Relaxed structures from a DFT study of BiPh3 adsorbed on hydroxylated α-Al2O3(0001), with 15.3 bridging OH per nm²

They can include metastable forms and reference structures, such as a clean host or a free molecule. Learned potentials proposed many of the starting structures, and made any amorphous part.

The free adsorbate (BiC18H15), relaxed in r2SCAN+rVV10:
34
BiC18H15
Bi -1.717 -0.348 -0.948
C 1.32 0.332 -1.794
C 2.344 1.055 -2.402
C 2.052 2.198 -3.135
C 0.734 2.619 -3.264
C -0.289 1.894 -2.66
C -0.003 0.748 -1.919
H 1.562 -0.557 -1.221
H 3.371 0.723 -2.3
H 2.85 2.76 -3.607
H 0.501 3.511 -3.835
H -1.314 2.237 -2.772
C -0.623 1.803 1.193
C -0.592 2.502 2.396
C -1.546 2.252 3.375
C -2.537 1.304 3.148
C -2.57 0.609 1.943
C -1.612 0.851 0.959
H 0.131 2.004 0.439
H 0.182 3.241 2.569
H -1.52 2.796 4.312
H -3.284 1.105 3.908
H -3.352 -0.127 1.781
C -0.177 -3.111 -0.98
C 0.638 -4.152 -0.549
C 1.22 -4.102 0.713
C 0.986 -3.009 1.538
C 0.174 -1.965 1.105
C -0.412 -2.008 -0.158
H -0.624 -3.167 -1.968
H 0.817 -5.002 -1.197
H 1.853 -4.914 1.051
H 1.437 -2.967 2.523
H 0.003 -1.115 1.757

A slab (Al49BiC18H36O84), relaxed in r2SCAN+rVV10 with the first 35 atoms held:
188
Lattice="12.5758 0 0 -6.2879 10.891 0 0 0 31" pbc="T T F"
Al 0.001 0 5
Al 8.085 1.556 5
Al 3.594 3.112 5
Al -0.897 4.668 5
Al 7.187 6.224 5
Al 2.696 7.78 5
Al -1.796 9.335 5
O 11.002 0.59 5.137
O 1.299 1.069 5.137
O 3.871 1.453 5.137
O 6.511 2.146 5.137
O 9.383 2.625 5.137
O -0.621 3.009 5.137
O 2.019 3.702 5.137
O 4.892 4.181 5.137
O 7.464 4.565 5.137
O -2.472 5.258 5.137
O 0.401 5.737 5.137
O 2.972 6.121 5.137
O 5.612 6.814 5.137
O -4.091 7.293 5.137
O -1.519 7.677 5.137
O 1.121 8.369 5.137
O 3.994 8.848 5.137
O 6.565 9.233 5.137
O -3.37 9.925 5.137
O -0.498 10.404 5.137
O 2.074 10.789 5.137
Al 5.391 1.038 6.002
Al 0.899 2.594 6.002
Al 8.984 4.149 6.002
Al 4.492 5.705 6.002
Al 0.001 7.261 6.002
Al -4.49 8.817 6.002
Al 3.594 10.373 6.002
Al 2.695 0.519 6.281
Al 10.78 2.075 6.281
Al 6.289 3.631 6.28
Al 1.797 5.187 6.281
Al -2.694 6.742 6.28
Al 5.39 8.299 6.281
Al 0.899 9.854 6.281
O 4.275 0.065 7.282
O 6.788 0.559 7.278
O 9.597 0.933 7.279
O -0.217 1.622 7.281
O 2.296 2.115 7.278
O 5.106 2.489 7.278
O 7.868 3.177 7.281
O 10.382 3.67 7.278
O 0.615 4.045 7.28
O 3.376 4.733 7.281
O 5.89 5.226 7.277
O 8.699 5.599 7.277
O -1.113 6.289 7.28
O 1.4 6.783 7.279
O 4.207 7.156 7.279
O 6.969 7.845 7.279
O -3.092 8.339 7.277
O -0.283 8.712 7.279
O 2.478 9.401 7.28
O 4.992 9.895 7.278
O -4.775 10.268 7.279
Al 3.593 3.109 8.148
Al 7.187 6.222 8.146
Al 0.001 0 8.154
Al 8.086 1.554 8.151
Al -0.897 4.667 8.151
Al 2.697 7.78 8.151
Al -1.796 9.333 8.151
Al 5.385 1.037 8.611
Al 0.894 2.593 8.614
Al 8.982 4.147 8.61
Al 4.487 5.706 8.61
Al -0.001 7.262 8.611
Al -4.497 8.819 8.611
Al 3.592 10.375 8.613
O 8.359 0.12 9.464
O 11.185 0.48 9.469
O 1.111 0.963 9.466
O 3.866 1.676 9.461
O 6.692 2.031 9.468
O 9.195 2.518 9.466
O -0.622 3.233 9.469
O 2.199 3.591 9.471
O 4.705 4.074 9.463
O 7.462 4.788 9.46
O -2.286 5.147 9.461
O 0.215 5.633 9.468
O 2.971 6.345 9.467
O 5.792 6.697 9.467
O 8.302 7.186 9.457
O -1.519 7.901 9.463
O 1.304 8.257 9.469
O 3.806 8.744 9.465
O 6.561 9.457 9.462
O -3.189 9.811 9.472
O -0.685 10.3 9.467
Al 2.692 0.517 10.393
Al 10.78 2.072 10.399
Al 6.288 3.628 10.378
Al 1.796 5.187 10.39
Al -2.692 6.741 10.376
Al 5.389 8.297 10.391
Al 0.899 9.853 10.385
Al 12.55 0.02 10.727
Al 8.064 1.574 10.722
Al 3.572 3.127 10.715
Al -0.922 4.684 10.722
Al 7.168 6.242 10.712
Al 2.674 7.801 10.721
Al -1.82 9.358 10.724
O 6.944 0.443 11.622
O 9.602 1.104 11.574
O -0.426 1.541 11.632
O 2.443 2.001 11.601
O 5.113 2.655 11.563
O 7.659 3.103 11.617
O 10.515 3.562 11.593
H 8.424 3.705 11.631
O 0.616 4.223 11.589
O 3.18 4.657 11.618
O 6.045 5.113 11.616
H 3.932 5.274 11.644
O 8.71 5.767 11.559
O -1.321 6.209 11.627
O 1.551 6.668 11.614
H -0.567 6.823 11.647
O 4.21 7.331 11.585
O 6.773 7.766 11.593
O -2.936 8.218 11.619
H 7.512 8.397 11.611
O -0.277 8.88 11.57
O 2.273 9.323 11.629
O 5.138 9.778 11.609
H 3.03 9.935 11.648
O -4.772 10.435 11.572
O -2.222 10.876 11.63
H 4.815 0.604 11.658
H 0.323 2.16 11.663
H 7.372 0.13 12.423
H 2.801 1.726 12.45
H 6.468 4.787 12.414
H 1.955 6.395 12.441
H -2.502 7.915 12.42
H 9.785 1.348 12.483
H 5.269 2.882 12.48
H -1.764 3.325 12.475
H 0.717 4.556 12.482
H 8.911 6.019 12.458
H 4.347 7.667 12.473
H -0.117 9.156 12.473
H 5.492 9.533 12.469
H -4.636 10.697 12.484
H 2.777 3.724 13.57
H -4.781 8.371 13.866
H 7.971 2.131 14.038
H 8.168 4.576 14.04
H 5.827 6.899 14.011
H 0.702 2.643 14.372
C 6.956 8.659 14.489
C 8.798 2.595 14.562
C 2.749 3.262 14.553
C 8.913 3.981 14.556
C 5.842 7.827 14.571
C 1.579 2.662 15.014
H 4.796 3.752 15.001
H -4.722 10.509 15.102
H 9.658 0.739 15.203
C 9.754 1.821 15.215
C -2.589 4.593 15.189
H -2.489 5.673 15.175
C -5.597 9.868 15.175
C 4.755 8.205 15.35
C 3.887 3.275 15.356
H 3.887 7.558 15.424
C -1.64 3.817 15.85
C 10.826 2.427 15.87
C 4.784 9.412 16.046
C 5.89 10.258 15.954
C 1.533 2.097 16.289
H -0.809 4.309 16.347
C 3.859 2.689 16.615
H 3.934 9.681 16.666
C 2.681 2.112 17.082
Bi -0.349 1.249 17.191
H 4.745 2.696 17.24
H 2.666 1.679 18.078

A slab (Al49BiC18H36O84), relaxed in r2SCAN+rVV10 with the first 35 atoms held:
188
Lattice="12.5758 0 0 -6.2879 10.891 0 0 0 31" pbc="T T F"
Al 0.001 0 5
Al 8.085 1.556 5
Al 3.594 3.112 5
Al -0.897 4.668 5
Al 7.187 6.224 5
Al 2.696 7.78 5
Al -1.796 9.335 5
O 11.002 0.59 5.137
O 1.299 1.069 5.137
O 3.871 1.453 5.137
O 6.511 2.146 5.137
O 9.383 2.625 5.137
O -0.621 3.009 5.137
O 2.019 3.702 5.137
O 4.892 4.181 5.137
O 7.464 4.565 5.137
O -2.472 5.258 5.137
O 0.401 5.737 5.137
O 2.972 6.121 5.137
O 5.612 6.814 5.137
O -4.091 7.293 5.137
O -1.519 7.677 5.137
O 1.121 8.369 5.137
O 3.994 8.848 5.137
O 6.565 9.233 5.137
O -3.37 9.925 5.137
O -0.498 10.404 5.137
O 2.074 10.789 5.137
Al 5.391 1.038 6.002
Al 0.899 2.594 6.002
Al 8.984 4.149 6.002
Al 4.492 5.705 6.002
Al 0.001 7.261 6.002
Al -4.49 8.817 6.002
Al 3.594 10.373 6.002
Al 2.696 0.519 6.28
Al 10.78 2.075 6.281
Al 6.289 3.631 6.281
Al 1.797 5.188 6.282
Al -2.694 6.742 6.281
Al 5.39 8.299 6.281
Al 0.899 9.854 6.281
O 4.275 0.066 7.281
O 6.789 0.559 7.278
O 9.598 0.933 7.28
O -0.216 1.622 7.28
O 2.298 2.115 7.277
O 5.107 2.489 7.277
O 7.868 3.177 7.282
O 10.382 3.671 7.279
O 0.614 4.044 7.279
O 3.377 4.734 7.28
O 5.891 5.228 7.277
O 8.7 5.601 7.279
O -1.115 6.288 7.281
O 1.399 6.783 7.279
O 4.207 7.157 7.28
O 6.97 7.845 7.282
O -3.093 8.339 7.278
O -0.284 8.712 7.278
O 2.479 9.401 7.281
O 4.992 9.895 7.279
O -4.775 10.269 7.279
Al 0.001 0 8.149
Al 3.595 3.112 8.147
Al -1.794 9.333 8.15
Al 8.086 1.554 8.151
Al -0.897 4.667 8.155
Al 7.188 6.222 8.152
Al 2.695 7.779 8.154
Al 5.388 1.036 8.609
Al 0.895 2.598 8.611
Al 8.982 4.151 8.611
Al 4.487 5.71 8.611
Al -0.002 7.261 8.614
Al -4.495 8.816 8.611
Al 3.59 10.373 8.613
O 8.359 0.121 9.466
O 11.186 0.479 9.468
O 1.113 0.968 9.464
O 3.871 1.681 9.46
O 6.692 2.032 9.468
O 9.197 2.521 9.468
O -0.624 3.231 9.466
O 2.204 3.59 9.466
O 4.709 4.078 9.461
O 7.462 4.789 9.462
O -2.289 5.143 9.474
O 0.212 5.629 9.466
O 2.969 6.347 9.465
O 5.795 6.703 9.47
O 8.298 7.188 9.467
O -1.523 7.9 9.463
O 1.304 8.261 9.467
O 3.807 8.745 9.469
O 6.565 9.458 9.466
O -3.192 9.812 9.469
O -0.685 10.298 9.463
Al 2.695 0.522 10.375
Al 10.781 2.074 10.389
Al 6.289 3.631 10.381
Al 1.796 5.187 10.395
Al -2.693 6.741 10.392
Al 5.39 8.298 10.39
Al 0.897 9.851 10.395
Al 12.553 0.02 10.718
Al 8.064 1.57 10.721
Al 3.573 3.137 10.712
Al -0.916 4.688 10.731
Al 7.165 6.247 10.723
Al 2.67 7.799 10.728
Al -1.819 9.353 10.719
O 4.075 0.004 11.598
O 6.936 0.449 11.612
H 4.838 0.607 11.61
O 9.606 1.101 11.569
O -0.419 1.54 11.63
O 2.458 2.002 11.62
O 5.111 2.663 11.58
O 7.669 3.104 11.611
O -2.037 3.554 11.625
H 8.415 3.727 11.582
O 0.627 4.21 11.569
O 3.182 4.661 11.609
O 6.045 5.111 11.615
H 3.922 5.291 11.629
O 8.706 5.77 11.568
O -1.321 6.21 11.632
O 1.529 6.673 11.589
O 4.213 7.323 11.574
O 6.763 7.767 11.63
O -2.939 8.224 11.616
O -0.282 8.89 11.572
O 2.271 9.321 11.632
O 5.143 9.78 11.613
O -4.771 10.451 11.585
H 0.328 2.163 11.652
H -0.564 6.821 11.658
H 7.518 8.378 11.666
H 3.024 9.936 11.655
H 7.306 0.148 12.446
H 2.906 1.677 12.405
H -1.622 3.259 12.44
H 6.451 4.853 12.447
H -2.528 7.926 12.434
H 5.546 9.494 12.436
H 9.774 1.351 12.477
H 5.263 3.002 12.462
H 0.811 4.407 12.49
H 8.859 6.014 12.482
H 1.808 6.417 12.471
H 4.377 7.6 12.475
H -0.146 9.126 12.491
H -4.672 10.808 12.467
H 8.669 3.871 13.564
H -2.786 9.925 13.678
H 2.933 3.484 13.898
H 5.33 0.639 14.015
H 3.118 5.91 14.191
C -2.05 9.734 14.448
C 2.22 3.995 14.531
H -1.976 5.087 14.495
C 8.611 4.29 14.56
C -1.01 10.641 14.634
C 2.31 5.375 14.68
H 6.601 3.601 14.885
H 1.108 2.224 15.029
H -2.918 7.866 15.044
C 9.702 4.969 15.096
C 1.19 3.299 15.152
C -2.107 8.569 15.207
C 7.445 4.141 15.304
C 1.367 6.061 15.441
H 1.436 7.141 15.523
C -0.041 10.393 15.6
H 7.052 0.211 15.76
C 0.257 3.984 15.926
C 0.334 5.369 16.069
C -1.131 8.305 16.166
H -0.545 3.427 16.401
C -2.932 5.478 16.395
C -0.108 9.232 16.368
C 7.367 4.671 16.586
C 8.469 5.327 17.13
H 0.653 9.058 17.124
H 6.46 4.561 17.168
Bi -1.152 6.423 17.404
H 8.402 5.715 18.143

A slab (Al49BiC18H36O84), relaxed in r2SCAN+rVV10 with the first 35 atoms held:
188
Lattice="12.5758 0 0 -6.2879 10.891 0 0 0 31" pbc="T T F"
Al 0.001 0 5
Al 8.085 1.556 5
Al 3.594 3.112 5
Al -0.897 4.668 5
Al 7.187 6.224 5
Al 2.696 7.78 5
Al -1.796 9.335 5
O 11.002 0.59 5.137
O 1.299 1.069 5.137
O 3.871 1.453 5.137
O 6.511 2.146 5.137
O 9.383 2.625 5.137
O -0.621 3.009 5.137
O 2.019 3.702 5.137
O 4.892 4.181 5.137
O 7.464 4.565 5.137
O -2.472 5.258 5.137
O 0.401 5.737 5.137
O 2.972 6.121 5.137
O 5.612 6.814 5.137
O -4.091 7.293 5.137
O -1.519 7.677 5.137
O 1.121 8.369 5.137
O 3.994 8.848 5.137
O 6.565 9.233 5.137
O -3.37 9.925 5.137
O -0.498 10.404 5.137
O 2.074 10.789 5.137
Al 5.391 1.038 6.002
Al 0.899 2.594 6.002
Al 8.984 4.149 6.002
Al 4.492 5.705 6.002
Al 0.001 7.261 6.002
Al -4.49 8.817 6.002
Al 3.594 10.373 6.002
Al 2.696 0.519 6.281
Al 10.78 2.075 6.28
Al 6.288 3.631 6.281
Al 1.798 5.187 6.281
Al -2.694 6.743 6.281
Al 5.39 8.298 6.281
Al 0.899 9.854 6.281
O 4.275 0.065 7.281
O 6.788 0.558 7.278
O 9.597 0.933 7.279
O -0.216 1.621 7.279
O 2.297 2.114 7.276
O 5.106 2.488 7.279
O 7.869 3.178 7.28
O 10.381 3.672 7.278
O 0.615 4.045 7.277
O 3.378 4.733 7.28
O 5.891 5.226 7.278
O 8.7 5.601 7.281
O -1.116 6.289 7.281
O 1.399 6.783 7.279
O 4.208 7.157 7.279
O 6.971 7.844 7.281
O -3.092 8.338 7.28
O -0.284 8.712 7.28
O 2.478 9.4 7.281
O 4.991 9.894 7.278
O -4.774 10.267 7.279
Al 8.084 1.555 8.149
Al -6.287 10.89 8.15
Al 3.593 3.109 8.152
Al -0.895 4.666 8.15
Al 7.186 6.222 8.15
Al 2.697 7.778 8.152
Al -1.795 9.335 8.152
Al 5.386 1.039 8.613
Al 0.898 2.593 8.61
Al 8.981 4.151 8.61
Al 4.489 5.704 8.612
Al -0.001 7.261 8.611
Al -4.495 8.818 8.612
Al 3.59 10.372 8.611
O 8.361 0.121 9.465
O 11.185 0.478 9.465
O 1.11 0.964 9.464
O 3.864 1.673 9.461
O 6.698 2.037 9.463
O 9.198 2.522 9.466
O -0.625 3.23 9.456
O 2.207 3.589 9.461
O 4.706 4.075 9.465
O 7.463 4.789 9.466
O -2.289 5.143 9.474
O 0.212 5.63 9.462
O 2.971 6.345 9.463
O 5.795 6.7 9.469
O 8.301 7.189 9.469
O -1.518 7.899 9.469
O 1.302 8.259 9.472
O 3.805 8.744 9.468
O 6.559 9.453 9.462
O -3.187 9.809 9.473
O -0.685 10.299 9.467
Al 2.694 0.518 10.394
Al 10.783 2.072 10.377
Al 6.286 3.63 10.386
Al 1.8 5.183 10.385
Al -2.69 6.739 10.384
Al 5.387 8.296 10.391
Al 0.899 9.854 10.391
Al 12.552 0.018 10.719
Al 8.066 1.577 10.717
Al 3.569 3.131 10.725
Al -0.913 4.682 10.723
Al 7.167 6.243 10.72
Al 2.669 7.798 10.725
Al -1.82 9.357 10.723
O 5.115 2.653 11.546
O 0.633 4.202 11.541
O 6.929 0.452 11.595
H 4.817 0.603 11.648
O 9.605 1.1 11.568
O -0.421 1.541 11.627
O 2.441 2.001 11.608
H 0.341 2.147 11.642
O 7.67 3.102 11.627
O -2.029 3.548 11.625
H 8.421 3.72 11.641
O 3.169 4.651 11.628
O 6.037 5.115 11.607
O 8.709 5.765 11.572
O -1.312 6.207 11.633
O 1.54 6.665 11.597
H -0.545 6.806 11.641
O 4.209 7.326 11.578
O 6.766 7.764 11.622
O -2.926 8.213 11.633
H 7.501 8.4 11.621
O -0.281 8.89 11.588
O 2.27 9.321 11.635
O 5.139 9.78 11.608
O -4.769 10.434 11.557
O -2.221 10.876 11.633
H 3.921 5.266 11.662
H 3.021 9.938 11.652
H -1.579 3.218 12.408
H 6.411 4.827 12.443
H 1.89 6.367 12.44
H -2.455 7.897 12.409
H 7.273 0.197 12.454
H 9.784 1.373 12.467
H 2.791 1.732 12.462
H 5.28 2.788 12.478
H 0.825 4.383 12.463
H 8.868 6.046 12.473
H 4.348 7.636 12.472
H -0.139 9.219 12.476
H 5.516 9.543 12.46
H -4.628 10.669 12.475
H -4.442 8.518 13.719
H 6.928 2.87 13.883
H -1.018 4.732 14.083
H 0.21 6.856 14.174
H 5.797 8.104 14.363
C -4.932 9.186 14.417
H 8.077 0.801 14.533
C 6.427 2.179 14.555
C -0.042 4.759 14.556
C 0.65 5.966 14.61
H -3.21 10.441 14.632
H 4.639 3.358 14.74
C 6.316 8.968 14.765
C 7.075 0.999 14.902
C -4.242 10.282 14.93
C 5.144 2.44 15.032
H -0.011 2.661 15.004
C 0.528 3.601 15.08
C 1.909 6.013 15.197
H 2.456 6.95 15.237
C 5.672 9.852 15.624
C 6.444 0.077 15.728
C 1.782 3.645 15.691
C 1.416 0.269 15.812
C 2.463 4.862 15.752
C 4.508 1.528 15.874
H 4.634 9.693 15.895
H 0.655 10.044 16.001
C 0.081 0.044 16.154
C 5.171 0.349 16.221
H 3.431 4.928 16.24
H 12.145 0.708 16.846
Bi 2.535 1.897 16.906
H -1.591 10.516 16.878

A slab (Al49BiC18H36O84), relaxed in r2SCAN+rVV10 with the first 35 atoms held:
188
Lattice="12.5758 0 0 -6.2879 10.891 0 0 0 31" pbc="T T F"
Al 0.001 0 5
Al 8.085 1.556 5
Al 3.594 3.112 5
Al -0.897 4.668 5
Al 7.187 6.224 5
Al 2.696 7.78 5
Al -1.796 9.335 5
O 11.002 0.59 5.137
O 1.299 1.069 5.137
O 3.871 1.453 5.137
O 6.511 2.146 5.137
O 9.383 2.625 5.137
O -0.621 3.009 5.137
O 2.019 3.702 5.137
O 4.892 4.181 5.137
O 7.464 4.565 5.137
O -2.472 5.258 5.137
O 0.401 5.737 5.137
O 2.972 6.121 5.137
O 5.612 6.814 5.137
O -4.091 7.293 5.137
O -1.519 7.677 5.137
O 1.121 8.369 5.137
O 3.994 8.848 5.137
O 6.565 9.233 5.137
O -3.37 9.925 5.137
O -0.498 10.404 5.137
O 2.074 10.789 5.137
Al 5.391 1.038 6.002
Al 0.899 2.594 6.002
Al 8.984 4.149 6.002
Al 4.492 5.705 6.002
Al 0.001 7.261 6.002
Al -4.49 8.817 6.002
Al 3.594 10.373 6.002
Al 2.696 0.519 6.281
Al 10.78 2.075 6.281
Al 6.289 3.631 6.281
Al 1.798 5.187 6.28
Al -2.694 6.742 6.281
Al 5.39 8.298 6.281
Al 0.899 9.855 6.28
O 4.274 0.064 7.281
O 6.788 0.558 7.278
O 9.597 0.933 7.279
O -0.216 1.621 7.28
O 2.297 2.115 7.277
O 5.106 2.488 7.279
O 7.868 3.177 7.281
O 10.382 3.671 7.278
O 0.614 4.045 7.278
O 3.377 4.733 7.28
O 5.891 5.227 7.278
O 8.7 5.601 7.28
O -1.114 6.289 7.28
O 1.4 6.782 7.278
O 4.209 7.156 7.278
O 6.97 7.845 7.282
O -3.093 8.339 7.279
O -0.283 8.712 7.279
O 2.479 9.401 7.28
O 4.992 9.894 7.278
O -4.774 10.267 7.28
Al -0.896 4.666 8.149
Al 2.698 7.778 8.149
Al -1.795 9.334 8.15
Al 8.085 1.554 8.152
Al 3.594 3.11 8.152
Al 7.187 6.222 8.152
Al -6.287 10.89 8.151
Al 5.386 1.04 8.612
Al 0.897 2.593 8.611
Al 8.979 4.149 8.612
Al 4.49 5.704 8.612
Al 0 7.261 8.609
Al -4.494 8.819 8.612
Al 3.591 10.374 8.611
O 8.361 0.121 9.464
O 11.186 0.479 9.466
O 1.111 0.963 9.465
O 3.864 1.672 9.462
O 6.697 2.032 9.466
O 9.198 2.52 9.467
O -0.622 3.232 9.463
O 2.202 3.59 9.465
O 4.703 4.072 9.462
O 7.462 4.789 9.464
O -2.288 5.144 9.468
O 0.214 5.632 9.465
O 2.972 6.346 9.464
O 5.794 6.701 9.47
O 8.3 7.19 9.469
O -1.521 7.899 9.46
O 1.307 8.258 9.464
O 3.808 8.745 9.466
O 6.561 9.454 9.464
O -3.187 9.81 9.478
O -0.685 10.301 9.467
Al 2.692 0.519 10.395
Al 10.781 2.072 10.386
Al 6.286 3.628 10.391
Al 1.8 5.184 10.382
Al -2.692 6.739 10.378
Al 5.389 8.295 10.391
Al 0.902 9.855 10.383
Al 12.553 0.02 10.72
Al 8.062 1.579 10.725
Al 3.572 3.131 10.725
Al -0.919 4.683 10.72
Al 7.165 6.238 10.724
Al 2.67 7.8 10.717
Al -1.812 9.355 10.719
O 6.941 0.442 11.616
H 4.817 0.614 11.647
O 9.605 1.098 11.568
O -0.422 1.541 11.627
O 2.442 2 11.603
H 0.334 2.152 11.649
O 5.115 2.652 11.551
O 7.662 3.099 11.628
O -2.043 3.554 11.612
O 0.622 4.211 11.568
O 3.167 4.657 11.62
O 6.029 5.115 11.597
O 8.71 5.77 11.568
O -1.312 6.208 11.627
O 1.547 6.667 11.611
H -0.549 6.811 11.635
O 4.206 7.332 11.585
O 6.766 7.764 11.622
O -2.91 8.213 11.637
H 7.5 8.4 11.623
O -0.266 8.873 11.552
O 2.275 9.322 11.628
O 5.142 9.781 11.611
H 3.029 9.937 11.643
O -4.769 10.433 11.566
O -2.214 10.875 11.64
H 8.411 3.718 11.652
H 3.929 5.26 11.654
H 7.351 0.137 12.429
H -1.64 3.263 12.434
H 1.963 6.375 12.425
H -2.421 7.865 12.389
H 9.782 1.349 12.474
H 2.811 1.758 12.457
H 5.299 2.825 12.476
H 0.783 4.485 12.47
H 6.347 4.817 12.452
H 8.874 6.031 12.474
H 4.329 7.68 12.468
H -0.094 9.094 12.467
H 5.529 9.544 12.459
H -4.636 10.674 12.484
H -4.213 8.552 13.616
H 6.023 8.14 14.156
C -4.658 9.087 14.449
C 3.655 3.74 14.736
C 4.912 4.332 14.747
H 2.765 4.357 14.702
H 5.004 5.412 14.727
C 6.573 8.868 14.745
C 4.669 1.543 14.77
H 6.83 1.54 14.768
H 2.542 1.91 14.76
C 5.928 2.145 14.769
C 3.534 2.353 14.754
C 6.051 3.533 14.765
H 7.038 3.983 14.763
Bi -1.694 10.182 14.781
C -3.908 9.994 15.196
C 5.966 9.564 15.782
H 4.921 9.397 16.015
C -4.52 10.677 16.247
C -5.866 10.472 16.531
H 2.342 0.473 16.861
H -0.961 7.932 16.9
C -1.196 10.076 16.993
H -0.046 0.119 17.348
H 4.941 1.289 17.434
C -0.945 8.815 17.534
C 5.124 0.297 17.833
C -0.679 8.663 18.891
C 5.392 0.148 19.191
H -0.49 7.676 19.299
C -0.656 9.777 19.722
H 5.409 1.02 19.836
H -0.452 9.663 20.78

The free adsorbate (BiC18H15), relaxed in r2SCAN+rVV10:
34
BiC18H15
Bi -0.226 -0.013 1.981
C 1.589 1.447 -0.247
C 2.763 1.914 -0.83
C 3.983 1.736 -0.187
C 4.028 1.09 1.042
C 2.854 0.624 1.626
C 1.627 0.796 0.985
H 0.643 1.592 -0.758
H 2.723 2.419 -1.789
H 4.895 2.102 -0.643
H 4.977 0.95 1.548
H 2.907 0.123 2.588
C 0.631 -2.158 -0.273
C 0.543 -3.334 -1.011
C -0.445 -4.268 -0.725
C -1.345 -4.027 0.306
C -1.254 -2.853 1.048
C -0.269 -1.908 0.761
H 1.404 -1.435 -0.51
H 1.248 -3.52 -1.814
H -0.513 -5.183 -1.302
H -2.118 -4.753 0.535
H -1.965 -2.681 1.851
C -1.908 2.422 0.871
C -2.747 3.154 0.038
C -3.314 2.552 -1.078
C -3.039 1.219 -1.359
C -2.194 0.488 -0.528
C -1.622 1.086 0.593
H -1.472 2.909 1.739
H -2.958 4.194 0.262
H -3.97 3.12 -1.727
H -3.479 0.746 -2.229
H -1.981 -0.549 -0.763
